Mg2ZnAsClI2 (Pm)

This crystal was modelled from Zn3AsClI2 (Pm; itself a constructed crystal) by replacing 66.7% of the Zn by Mg in an ordered pattern.

How was it computed?
The DFT code relaxed the cell in r2SCAN, with the DFT code's soft PAW datasets, plane waves to 500 eV, Gaussian smearing of 0.02 eV. That geometry also served for the hybrid HSE06 and Hartree-Fock. A copy was also relaxed with PBEsol.

Computing times, on virtual CPUs of a shared AMD EPYC server
Method | k-points | One run
r2SCAN | 4×7×4 | 1.7 min on 1 CPU
PBEsol | 4×7×4 | 63 s on 1 CPU
HSE06 | 2×4×2 | 81 s on 1 CPU
Hartree-Fock | 2×4×2 | 2.6 min on 1 CPU
One run is the wall time to compute the 7-atom cell from scratch, at fixed geometry with those k-points, plus any analysis of its bands, orbitals and charges, which differs between methods.

Spin-orbit coupling is left out of the properties listed below, though the crystal holds I. The formation energy's elemental references include the I2 molecule. Hartree-Fock is exact exchange with no correlation, and so no screening. Hartree-Fock typically makes a semiconductor's gap 5.9 eV too wide.

Where are the atoms?
The crystal is monoclinic (Pm). Its primitive cell in POSCAR format:
Mg2ZnAsClI2
1.0
7.5308 0 -0.0507
0 4.1909 0
-0.111 0 7.1516
Cl Mg Zn As I
1 2 1 1 2
Direct
0.1817 0.5 0.0973
0.026 0 0.0225
0.7025 0 0.4823
0.6077 0.5 0.017
0.7005 0 0.1277
0.0379 0 0.6312
0.505 0.5 0.637

Zn has 2 As at 2.34 and 1 I at 2.81 Å.

What does the calculation predict?
Property | Method and value
Band gap (eV) | r2SCAN gives 2.47, HSE06 gives 2.86, PBEsol gives 1.72, Hartree-Fock gives 8.58
Formation energy (eV/atom) | r2SCAN gives −1.094, PBEsol gives −0.922
Volume per atom (Å³) | r2SCAN gives 32.24, PBEsol gives 30.98
Mean static permittivity | r2SCAN gives 6.7, PBEsol gives 8.2
Bulk modulus (GPa) | PBEsol gives 19
Harmonic-mean electron mass (m_e) | r2SCAN gives 0.267, PBEsol gives 0.222
Mean electronic permittivity | r2SCAN gives 4.13, PBEsol gives 4.81

In r2SCAN the gap is direct; the valence edge is mainly As p.

What is known of its stability?
At 0 K, r2SCAN finds no imaginary vibration at the zone centre.